Relaxed structures: Fm-3m CoSi2(111) on Im-3m Nb(110)

5 cells of CoSi2(111) on 8 of Nb(110), with [1-21] along [001]; the film is strained by +1.4% and −0.7% in the plane and −0.1% along its normal. The learned potential PET-MAD placed the film on the substrate, for up to three pairs of terminations. DFT then relaxed up to 6 Å on each side of the interface, with the rest of the substrate held and the rest of the film rigid, and the same atoms of each slab alone.

The interface (20 Co, 40 Nb and 40 Si atoms), relaxed in r2SCAN+rVV10:
100
Lattice="-3.8039 -5.3795 0 5.7058 -8.0692 0 0 0 35.84" pbc="T T F"
Nb 0.949 -10.763 7.074
Nb -0.003 -8.073 7.074
Nb 2.85 -8.073 7.074
Nb -0.953 -5.383 7.074
Nb 1.899 -5.383 7.074
Nb -1.904 -2.694 7.074
Nb 0.949 -2.694 7.074
Nb -0.002 -0.004 7.074
Nb 2.851 -12.105 9.299
Nb 1.9 -9.416 9.299
Nb 4.753 -9.416 9.299
Nb -1.904 -6.726 9.299
Nb 0.949 -6.726 9.299
Nb 3.802 -6.726 9.299
Nb -0.002 -4.036 9.299
Nb 2.851 -4.036 9.299
Nb 0.951 -10.759 11.646
Nb 0 -8.069 11.646
Nb 2.853 -8.069 11.646
Nb -0.951 -5.38 11.646
Nb 1.902 -5.38 11.646
Nb -1.902 -2.69 11.646
Nb 0.951 -2.69 11.646
Nb 0 0 11.646
Nb 2.828 -12.115 13.924
Nb 4.754 -9.4 13.936
Nb -1.897 -6.713 13.935
Nb 0.964 -6.721 13.933
Nb 2.853 -4.066 13.925
Nb 0.015 -4.03 13.932
Nb 1.897 -9.42 13.954
Nb 3.801 -6.731 13.977
Nb -0.102 -8.027 16.164
Nb -1.816 -2.775 16.162
Nb 5.618 -8.033 16.33
Nb 1.969 -5.456 16.334
Nb -0.912 -5.357 16.295
Nb 0.965 -2.645 16.299
Nb 1 -10.687 16.353
Nb 2.781 -8.173 16.38
Si 3.889 -6.606 18.3
Si -2.438 -6.03 18.328
Si 0.838 -4.314 18.329
Si 3.487 -10.04 18.45
Si 0.789 -8.132 18.451
Co 2.368 -12.014 18.778
Co 3.101 -4.464 18.786
Co -0.29 -6.178 18.893
Co -0.016 -2.337 18.89
Co 2.767 -8.197 19.306
Si -1.593 -7.921 19.737
Si -1.229 -4.146 19.735
Si 1.43 -10.086 19.795
Si 4.96 -8.403 19.797
Si 1.842 -6.2 19.802
Si 2.341 -12.028 21.244
Si 3.092 -4.492 21.245
Si -0.328 -6.121 21.256
Si 0.042 -2.349 21.254
Si 2.709 -8.266 21.487
Co -1.601 -7.903 22.004
Co -1.217 -4.14 22.003
Co 1.429 -10.077 22.052
Co 4.911 -8.431 22.054
Co 1.823 -6.246 22.06
Si 3.626 -10.234 22.806
Si 0.548 -8.057 22.808
Si 3.991 -6.455 22.821
Si -2.449 -5.916 22.803
Si 0.936 -4.276 22.801
Si 1.448 -10.035 24.34
Si 4.872 -8.421 24.34
Si -1.595 -7.883 24.34
Si 1.829 -6.269 24.34
Si -1.214 -4.117 24.34
Co 3.611 -10.2 25.103
Co 0.568 -8.049 25.103
Co 3.991 -6.435 25.103
Co -2.475 -5.897 25.103
Co 0.948 -4.283 25.103
Si 2.354 -11.981 25.872
Si 2.734 -8.215 25.872
Si -0.309 -6.064 25.872
Si 3.114 -4.45 25.872
Si 0.071 -2.298 25.872
Si 3.61 -10.204 27.4
Si 0.567 -8.052 27.4
Si 3.99 -6.438 27.4
Si -2.477 -5.9 27.4
Si 0.947 -4.286 27.4
Co 2.348 -11.989 28.169
Co 2.728 -8.223 28.169
Co -0.315 -6.071 28.169
Co 3.108 -4.457 28.169
Co 0.065 -2.305 28.169
Si 1.466 -10.003 28.785
Si 4.889 -8.389 28.785
Si -1.577 -7.851 28.785
Si 1.846 -6.237 28.785
Si -1.197 -4.086 28.785

The strained slab of Fm-3m CoSi2(111) alone (20 Co and 40 Si atoms), relaxed in r2SCAN+rVV10:
60
Lattice="-3.8039 -5.3795 0 5.7058 -8.0692 0 0 0 24" pbc="T T F"
Si 3.605 -10.243 6.783
Si 0.562 -8.091 6.783
Si 3.985 -6.477 6.783
Si -2.482 -5.939 6.783
Si 0.942 -4.325 6.783
Co 2.348 -12.023 7.428
Co 2.729 -8.258 7.428
Co -0.314 -6.106 7.428
Co 3.109 -4.492 7.428
Co 0.066 -2.34 7.428
Si 1.468 -10.043 8.176
Si 4.891 -8.429 8.176
Si -1.575 -7.891 8.176
Si 1.848 -6.277 8.176
Si -1.195 -4.126 8.176
Si 2.343 -12.022 9.709
Si 2.724 -8.257 9.709
Si -0.319 -6.105 9.709
Si 3.104 -4.491 9.709
Si 0.061 -2.339 9.709
Co 1.461 -10.044 10.475
Co 4.885 -8.43 10.475
Co -1.582 -7.892 10.475
Co 1.842 -6.279 10.475
Co -1.201 -4.127 10.475
Si 3.624 -10.213 11.216
Si 0.581 -8.061 11.216
Si 4.005 -6.447 11.216
Si -2.462 -5.909 11.216
Si 0.962 -4.295 11.216
Si 1.464 -10.037 12.764
Si 4.888 -8.423 12.764
Si -1.579 -7.885 12.764
Si 1.845 -6.271 12.764
Si -1.198 -4.119 12.764
Co 3.627 -10.202 13.526
Co 0.584 -8.051 13.526
Co 4.007 -6.437 13.526
Co -2.459 -5.899 13.526
Co 0.964 -4.285 13.526
Si 2.369 -11.983 14.295
Si 2.75 -8.217 14.295
Si -0.293 -6.066 14.295
Si 3.13 -4.452 14.295
Si 0.087 -2.3 14.295
Si 3.626 -10.206 15.824
Si 0.582 -8.054 15.824
Si 4.006 -6.44 15.824
Si -2.461 -5.902 15.824
Si 0.963 -4.288 15.824
Co 2.364 -11.991 16.593
Co 2.744 -8.225 16.593
Co -0.299 -6.073 16.593
Co 3.125 -4.459 16.593
Co 0.081 -2.308 16.593
Si 1.482 -10.005 17.208
Si 4.905 -8.391 17.208
Si -1.561 -7.853 17.208
Si 1.862 -6.239 17.208
Si -1.181 -4.088 17.208
